Relaxed structures: amorphous B54Si22N18C6 at 2.317 g/cm³

A learned potential made each cell by melting and quenching, and DFT then relaxed it at 0 K.

A cell of the glass, at a fixed density (54 B, 6 C, 18 N and 22 Si atoms), relaxed in r2SCAN+rVV10:
100
Lattice="10.3024 0 0 0 10.3024 0 0 0 10.3024" pbc="T T T"
B 8.945 1.33 0.004
N 9.643 0.236 0.408
N 3.183 2.928 0.401
B 0.061 8.061 0.682
Si 7.431 3.938 0.843
C 10.071 6.548 0.768
Si 8.1 6.775 0.805
B 6.915 9.3 0.835
Si 4.607 2.106 1.016
Si 1.583 2.784 1.086
N 3.142 7.98 1.054
C 5.77 3.364 1.558
N 1.616 1.097 1.831
Si 0.177 0.125 1.919
N 0.288 8.689 1.971
B 0.32 5.757 2.077
N 7.33 9.257 2.212
N 4.123 1.054 2.359
B 1.195 4.292 2.351
B 2.773 0.535 2.566
B 6.861 2.805 2.665
B 8.162 4.112 2.7
Si 2.909 7.845 2.747
Si 7.464 7.575 2.876
B 5.325 3.86 2.99
N 9.417 0.696 3.117
B 9.792 4.516 3.061
B 10.171 8.024 3.131
B 1.721 6.207 3.184
B 5.182 0.709 3.317
Si 7.78 0.135 3.408
C 6.56 1.452 3.44
B 5.576 6.969 3.408
N 4.508 7.904 3.5
C 2.409 9.58 3.547
B 0.684 3.461 3.705
B 10.296 6.243 3.693
B 6.845 4.281 3.778
B 5.392 5.362 3.761
B 4.016 4.426 4.101
B 2.022 4.582 4.091
Si 0.013 1.688 4.193
B 9.076 7.45 4.165
B 6.026 2.605 4.376
Si 4.736 9.367 4.441
B 4.351 2.791 4.62
B 1.241 9.76 4.569
B 10.144 8.746 4.73
B 1.267 5.985 4.819
B 0.355 4.548 4.949
B 3.128 3.802 5.336
B 2.801 9.594 5.337
B 3.001 2.117 5.539
B 6.842 3.797 5.463
Si 7.65 9.373 5.483
B 1.734 0.873 5.564
C 9.069 8.086 5.629
N 6.011 8.748 5.598
C 9.373 2.035 5.756
Si 5.291 5.167 5.885
B 8.45 3.298 6.202
B 1.701 6.616 6.229
B 10.143 3.625 6.339
B 0.535 1.98 6.41
B 3.231 0.752 6.582
Si 5.61 7.398 6.639
B 2.862 8.384 6.56
Si 8.407 0.787 6.896
B 2.809 3.168 6.915
B 3.623 4.736 6.949
B 7.31 4.213 7.022
Si 10.037 7.547 7.142
N 4.444 0.491 7.376
N 4.164 8.199 7.378
B 1.783 7.47 7.505
B 1.037 3.077 7.654
B 2.63 5.97 7.718
Si 1.473 0.885 7.767
B 4.842 9.516 7.826
N 6.679 7.198 7.989
Si 9.973 9.697 8.017
Si 7.336 2.469 8.14
B 4.102 3.55 8.094
N 9.349 6.284 8.112
B 2.42 4.27 8.202
Si 7.666 5.801 8.198
Si 5.046 1.833 8.349
B 3.22 7.45 8.467
N 5.865 9.393 8.838
B 6.661 8.202 9.027
Si 0.069 3.226 9.52
B 3.341 3.628 9.528
Si 9.766 5.483 9.616
B 8.313 2.652 9.851
B 9.918 9.347 9.925
N 5.15 1.162 9.977
N 7.819 5.421 9.961
B 5.901 10.239 10.041
B 3.223 7.793 10.098
N 7.345 8.152 10.298

A cell of the glass, at a fixed density (54 B, 6 C, 18 N and 22 Si atoms), relaxed in r2SCAN+rVV10:
100
Lattice="10.3024 0 0 0 10.3024 0 0 0 10.3024" pbc="T T T"
B 3.819 2.45 0.084
N 3.327 5.597 0.295
B 1.984 6.187 0.294
Si 8.062 9.652 0.426
Si 7.23 6.696 0.496
B 3.869 4.178 0.618
B 1.578 7.895 0.705
Si 5.892 3.837 0.847
B 4.421 6.488 0.753
B 2.626 9.458 0.986
Si 4.924 1.018 1.148
B 1.548 0.47 1.228
B 0.188 1.55 1.244
N 6.913 5.227 1.339
N 7.738 8.099 1.349
C 4.184 9.5 1.334
B 8.894 0.898 1.469
B 3.099 3.053 1.808
B 1.611 2.187 1.901
B 10.257 10.255 1.879
B 1.262 9.07 2.057
N 4.52 6.802 2.185
B 0.213 2.982 2.339
B 4.41 4.031 2.433
B 5.911 2.881 2.7
B 1.617 3.674 2.659
B 7.323 5.028 2.727
Si 8.688 2.35 2.877
Si 4.65 8.476 2.855
B 5.471 1.301 3.09
B 4.178 5.721 3.136
Si 7.829 7.913 3.068
B 4.238 2.431 3.19
C 7.236 3.514 3.303
N 7.685 6.184 3.523
B 0.069 9.45 3.452
C 1.579 8.831 3.618
N 9.303 8.462 3.78
C 6.345 8.782 3.81
B 6.07 0.045 4.007
B 3.142 8.809 4.157
Si 1.955 4.573 4.447
Si 9.863 1.074 4.56
B 3.432 6.033 4.699
B 8.156 5.766 4.821
B 7.207 3.247 4.876
B 1.641 8.095 4.939
Si 3.272 2.305 4.951
N 2.988 7.532 5.181
B 6.837 9.217 5.231
Si 9.473 8.046 5.465
Si 3.849 0.1 5.62
N 0.627 4.177 5.568
N 9.23 6.38 5.556
B 5.912 0.318 5.732
C 7.778 4.446 5.663
Si 1.053 2.468 5.767
B 6.433 2.08 5.897
B 4.424 5.762 6.08
N 0.745 8.412 6.06
C 8.139 8.982 6.215
Si 9.505 4.841 6.265
N 5.295 4.692 6.37
Si 4.75 3.096 6.499
B 3.595 7.908 6.505
Si 8.776 0.45 6.652
B 6.705 4.949 6.692
N 4.493 6.906 7.005
B 6.864 0.976 7.07
B 1.339 9.106 7.154
B 3.039 9.359 7.171
B 5.873 9.818 7.29
B 6.096 2.328 7.818
N 6.982 5.812 7.828
B 7.923 8.81 7.751
B 4.099 0.231 7.922
N 9.386 4.811 7.976
N 6.425 8.617 8.002
Si 1.215 2.148 8.102
Si 5.771 7.033 8.181
B 4.393 1.942 8.281
B 9.917 0.651 8.361
B 5.773 0.78 8.47
B 8.282 5.631 8.486
B 0.647 9.585 8.705
B 3.429 9.264 8.875
B 9.19 9.313 9.016
B 2.903 1.561 9.08
Si 0.178 4.096 9.149
B 1.986 8.851 9.629
Si 6.956 2.297 9.684
N 8.525 6.329 9.71
B 2.049 0.223 9.84
B 0.214 8.256 9.784
Si 9.315 2.009 9.856
B 9.98 6.628 9.899
N 0.72 5.58 10.008
Si 5.082 9.066 10.028
B 6.346 0.362 10.096
N 5.526 7.104 10.05

A cell of the glass, at a fixed density (54 B, 6 C, 18 N and 22 Si atoms), relaxed in r2SCAN+rVV10:
100
Lattice="10.3024 0 0 0 10.3024 0 0 0 10.3024" pbc="T T T"
Si 5.53 7.486 0
B 4.836 4.815 0.382
Si 8.455 1.91 0.593
B 9.346 5.208 0.647
B 7.551 4.765 0.723
B 0.197 4.001 0.844
N 3.265 1.079 0.961
C 2.018 6.175 1.234
B 8.785 3.724 1.318
Si 3.956 2.539 1.479
N 2.57 9.003 1.476
B 6.008 4.466 1.597
B 0.521 5.69 1.746
B 2.766 0.053 1.913
B 4.519 5.481 1.888
B 5.357 6.976 1.901
B 2.854 5.135 1.993
Si 6.674 1.322 2.063
B 1.201 3.983 2.202
Si 2.489 7.559 2.483
B 5.621 3.002 2.552
B 2.658 3.663 2.819
Si 6.828 5.569 3.058
B 6.584 10.056 3.111
B 0.142 6.598 3.219
B 4.284 6.692 3.197
Si 8.586 9.799 3.161
N 2.649 0.363 3.305
Si 8.412 3.813 3.315
B 3.925 2.854 3.42
B 5.985 7.287 3.402
B 3.698 1.208 3.824
B 6.89 2.604 3.86
Si 0.429 3.056 3.91
B 1.119 7.945 3.966
B 6.754 8.628 3.982
B 7.256 0.916 4.305
B 5.306 5.984 4.539
B 9.782 7.537 4.542
Si 1.698 9.787 4.515
Si 5.226 3.912 4.563
B 5.909 10.11 4.658
B 10.099 5.845 4.831
C 4.601 0.65 4.937
B 8.46 8.643 4.935
B 9.435 4.326 4.991
B 8.638 0.235 5.186
B 1.239 6.862 5.242
Si 0.126 1.102 5.263
B 0.845 4.62 5.417
B 6.398 2.735 5.745
B 6.753 8.7 5.71
B 6.96 0.284 5.993
B 4.707 1.805 6.015
Si 3.363 0.025 6.13
Si 5.943 6.84 6.314
Si 7.966 4.033 6.4
B 10.245 6.648 6.402
B 8.126 9.434 6.429
N 1.744 4.389 6.527
N 3.262 1.839 6.561
N 0.431 1.914 6.813
C 1.533 6.95 6.752
C 6.189 1.38 6.937
Si 1.918 2.732 7.163
C 7.234 5.595 7.267
B 2.028 5.584 7.352
N 4.36 9.698 7.426
N 4.634 7.111 7.522
N 9.58 6.863 7.652
Si 9.399 2.514 7.822
B 4.93 0.673 7.875
Si 0.674 7.863 8.124
B 4.405 8.424 8.099
B 6.982 2.055 8.189
B 8.328 6.373 8.154
Si 8.628 9.628 8.313
N 0.071 9.45 8.391
B 4.2 6.135 8.537
N 6.192 3.196 8.813
C 2.789 5.45 8.758
B 8.303 1.222 8.927
N 1.906 3.03 8.924
Si 6.694 4.901 8.909
B 0.766 0.207 9.086
N 4.463 1.355 9.068
B 4.976 2.678 9.334
B 2.885 4.004 9.333
N 2.207 10.3 9.316
N 5.235 5.745 9.539
B 10.019 1.547 9.57
N 1.524 7.588 9.556
N 4.215 8.376 9.58
B 0.665 3.043 9.721
Si 7.704 7.899 9.708
B 3.26 0.875 9.825
B 8.237 5.927 9.929
B 2.101 6.348 9.988
Si 2.606 8.799 10.083
N 4.07 3.562 10.224

A cell of the glass, at a fixed density (54 B, 6 C, 18 N and 22 Si atoms), relaxed in r2SCAN+rVV10:
100
Lattice="10.3024 0 0 0 10.3024 0 0 0 10.3024" pbc="T T T"
Si 0.853 1.759 0.111
B 1.946 3.467 0.085
B 3.143 4.69 0.149
B 7.005 1.384 0.256
C 2.767 6.259 0.563
B 3.027 9.222 0.635
N 7.006 10.283 0.602
Si 10.233 8.009 0.788
N 6.864 5.431 1
B 7.607 6.65 0.951
N 7.003 2.56 1.077
N 0.069 5.05 1.406
B 2.904 3.733 1.599
B 3.595 5.55 1.603
N 9.35 9.241 1.634
Si 1.234 6.382 1.75
B 9.933 0.124 1.87
Si 7.598 9.323 1.873
B 0.132 1.566 2.004
N 7.353 7.622 2.015
B 5.953 5.296 2.227
Si 1.994 1.231 2.435
N 4.685 6.045 2.432
B 9.444 4.941 2.571
Si 3.159 9.52 2.631
Si 7.403 3.03 2.72
C 2.778 2.877 2.814
N 8.997 3.608 2.912
N 6.243 4.253 3.1
B 9.857 2.504 3.293
B 7.977 7.178 3.315
B 4.35 6.961 3.441
N 7.341 10.069 3.356
C 8.977 6.096 3.495
Si 2.29 7.534 3.629
B 6.417 0.788 3.906
C 7.067 2.126 4.301
Si 4.624 10.241 4.385
B 7.952 9.44 4.519
Si 2.741 2.991 4.642
Si 5.527 8.02 4.731
N 7.536 7.966 4.682
Si 6.045 3.657 4.756
B 9.887 2.216 5.007
B 9.234 5.936 5.023
B 8.266 1.833 5.343
B 9.007 0.18 5.396
B 1.35 8.037 5.382
B 3.7 1.27 5.678
B 4.467 2.961 5.687
N 6.443 4.982 5.838
B 8.317 7.221 5.833
B 1.024 2.739 5.862
B 10.28 7.087 5.906
Si 0.727 9.975 5.886
B 1.968 1.329 6.016
B 1.642 4.317 5.974
B 0.222 5.336 6.065
B 3.373 4.308 6.207
C 9.131 4.643 6.245
B 7.816 5.507 6.243
N 4.817 7.35 6.271
B 7.764 0.523 6.39
B 9.165 3.092 6.371
Si 3.115 8.124 6.384
Si 4.907 5.534 6.503
B 4.888 1.768 6.86
B 9.267 9.871 7.033
B 9.152 7.987 7.213
B 6.474 1.13 7.256
B 3.249 1.553 7.448
B 2.247 3.403 7.424
B 7.754 6.942 7.444
B 4.025 3.165 7.486
Si 0.802 6.616 7.741
B 2.945 9.228 7.889
Si 5.855 7.318 7.982
N 5.084 5.794 8.226
B 10.3 0.2 8.296
Si 8.816 2.638 8.411
B 8.73 9.191 8.441
B 2.906 0.379 8.6
B 2.035 7.983 8.669
B 1.438 9.699 8.689
B 7.051 1.562 8.768
B 1.546 4.136 8.866
N 0.606 5.267 8.883
B 8.582 7.535 8.851
N 10.087 1.511 8.971
C 5.468 8.68 9.039
Si 4.807 4.295 9.068
Si 6.867 9.762 9.233
B 3.988 8.901 9.321
N 8.546 4.025 9.546
B 2.153 0.196 10.138
Si 9.695 5.187 10.1
N 8.863 6.883 10.245
B 2.826 7.698 10.205
B 1.463 8.823 10.168
Si 6.95 3.961 10.282

A cell of the glass, at a fixed density (54 B, 6 C, 18 N and 22 Si atoms), relaxed in r2SCAN+rVV10:
100
Lattice="10.3024 0 0 0 10.3024 0 0 0 10.3024" pbc="T T T"
Si 8.299 3.514 0.263
B 1.183 3.472 0.417
B 3.959 9.295 0.379
B 0.586 5.044 0.818
C 5.327 8.51 0.794
Si 1.815 1.02 1.038
Si 9.09 0.472 1.119
N 5.606 5.829 1.144
N 8.107 1.957 1.197
C 1.773 6.054 1.188
N 3.314 10.299 1.224
C 2.251 2.868 1.313
B 9.399 5.754 1.295
C 9.693 7.348 1.321
N 8.244 4.921 1.373
B 4.967 7.108 1.484
N 8.163 9.46 1.807
B 6.821 1.98 1.911
B 0.753 6.968 1.973
N 6.028 0.727 2.136
Si 6.471 9.361 2.069
N 0.417 0.492 2.157
Si 6.751 4.993 2.186
B 8.853 8.245 2.2
N 6.326 3.293 2.398
Si 4.332 0.726 2.467
B 2.987 3.374 2.652
N 4.063 7.1 2.671
Si 2.591 6.125 2.846
C 4.035 2.349 3.156
N 1.133 6.984 3.379
N 6.226 8.234 3.433
B 0.538 10.197 3.367
B 5.359 3.165 3.469
N 2.928 4.564 3.511
N 8.718 7.775 3.601
N 6.929 5.88 3.677
B 7.332 7.326 3.688
B 4.859 7.626 3.72
N 3.897 0.095 4.062
B 3.702 1.495 4.449
Si 10.233 7.726 4.423
N 0.584 9.468 4.503
C 5.616 3.949 4.82
B 6.554 5.203 4.869
Si 3.751 4.2 5.094
N 4.319 7.714 5.07
Si 3.795 9.324 5.408
B 3.366 2.334 5.82
B 6.127 2.926 5.935
Si 9.372 3.998 6.142
Si 1.54 9.716 6.095
N 3.535 5.542 6.173
B 3.872 6.956 6.205
B 9.95 7.269 6.328
B 7.064 5.733 6.416
B 2.022 1.32 6.542
B 7.746 2.989 6.488
B 4.981 1.895 6.579
Si 7.994 10.135 6.741
Si 5.621 10.288 6.683
Si 0.546 2.498 7.045
B 9.624 5.728 6.999
B 8.244 6.807 7.132
B 8.766 1.693 7.279
B 8.945 8.434 7.311
B 3.379 2.162 7.45
B 0.482 8.383 7.392
B 7.12 4.31 7.536
Si 2.495 5.327 7.53
B 0.861 6.535 7.462
B 3.867 7.672 7.839
B 6.783 6.121 7.976
B 5.103 8.858 8.318
Si 2.54 0.54 8.475
B 2.466 3.477 8.511
B 8.437 0.722 8.612
B 9.921 1.527 8.59
Si 5.567 2.293 8.57
B 5.452 7.12 8.562
Si 6.531 0.06 8.935
B 9.861 8.802 8.923
B 3.487 9.148 8.872
Si 9.972 5.736 8.967
B 3.815 6.431 9.049
B 0.895 7.55 8.966
B 3.659 2.226 9.099
B 0.83 2.79 9.122
B 6.747 3.915 9.149
Si 7.967 7.625 9.073
B 2.639 7.774 9.332
B 3.289 4.887 9.475
B 9.736 0.097 9.578
B 0.968 1.033 9.564
B 6.182 8.443 9.697
B 10.144 3.944 9.889
Si 5.343 5.202 9.852
B 9.731 7.437 10.032
B 3.044 3.315 10.202
B 2.553 6.294 10.216

A cell of the glass, at a fixed density (54 B, 6 C, 18 N and 22 Si atoms), relaxed in r2SCAN+rVV10:
100
Lattice="10.3024 0 0 0 10.3024 0 0 0 10.3024" pbc="T T T"
Si 2.175 4.486 0.151
C 6.269 7.047 0.24
B 6.367 2.313 0.324
B 1.87 6.619 0.283
N 0.004 10.077 0.509
B 7.83 6.513 0.568
B 5.7 0.979 1.029
C 9.071 7.47 1.138
Si 5.084 5.868 1.177
B 0.02 6.421 1.207
N 5.717 9.917 1.347
Si 8.073 2.81 1.512
B 5.575 2.524 1.725
B 9.926 0.286 1.841
Si 7.841 5.031 1.927
B 5.882 4.212 1.967
B 1.83 6.636 1.99
B 9.853 1.976 2.053
Si 1.501 4.219 2.384
C 0.608 5.944 2.629
Si 3.721 6.771 2.747
Si 8.631 8.26 2.775
N 9.407 9.784 2.931
Si 5.545 9.425 3.048
B 5.434 3.124 3.284
N 4.235 8.34 3.301
B 8.808 2.314 3.398
B 0.294 2.907 3.448
N 6.996 8.514 3.36
Si 3.41 3.391 3.698
Si 6.609 4.754 3.919
Si 9.601 5.721 3.906
B 7.209 2.727 3.991
B 1.304 1.725 4.208
N 2.784 1.832 4.206
N 8.74 7.203 4.22
C 5.201 0.44 4.409
B 3.598 0.627 4.448
Si 9.212 0.572 4.362
B 3.375 8.476 4.449
B 3.295 6.023 4.525
B 5.762 1.921 4.621
B 7.398 7.837 4.596
B 9.783 3.921 4.841
N 2.842 9.766 4.76
N 0.631 0.611 4.89
N 3.103 4.649 4.91
B 8.119 3.611 5.21
N 2.939 7.28 5.17
B 1.506 9.814 5.273
B 7.203 2.068 5.61
C 7.883 0.62 5.746
N 6.68 8.083 5.85
Si 6.238 9.893 5.931
Si 5.88 4.758 6.155
N 1.263 8.754 6.248
B 5.694 2.667 6.323
B 2.897 4.282 6.322
B 2.169 7.619 6.352
Si 0.765 3.908 6.571
B 7.327 3.447 6.672
B 2.468 2.726 6.878
B 6.769 7.106 6.965
B 4.139 3.088 7.098
N 9.009 9.177 7.148
B 8.205 0.079 7.155
B 4.008 5.067 7.327
B 5.489 5.989 7.629
Si 0.359 9.317 7.572
B 1.717 1.607 7.713
B 2.373 6.882 7.809
N 7.985 6.9 7.762
B 8.955 7.946 7.835
B 5.133 1.913 7.936
B 5.816 0.113 7.985
B 3.35 1.817 8.029
B 7.572 3.742 8.283
C 0.961 0.493 8.427
B 3.922 6.278 8.439
B 2.574 0.432 8.614
B 7.613 0.384 8.742
Si 10.202 4.334 8.79
B 6.24 4.742 8.775
N 10.259 8.022 8.759
N 5.255 9.322 8.886
Si 8.12 5.636 9.039
B 1.129 6.971 8.974
B 6.157 3.087 9.095
Si 3.587 9.145 9.068
B 6.255 1.359 9.19
B 7.764 2.268 9.306
B 2.854 7.375 9.391
B 5.496 6.118 9.459
N 7.826 9.497 9.73
B 0.305 0.756 9.807
B 0.592 5.694 10.026
B 3.702 5.723 10.006
Si 9.723 2.503 10.115
Si 9.337 8.773 10.215
Si 6.268 8.87 10.253
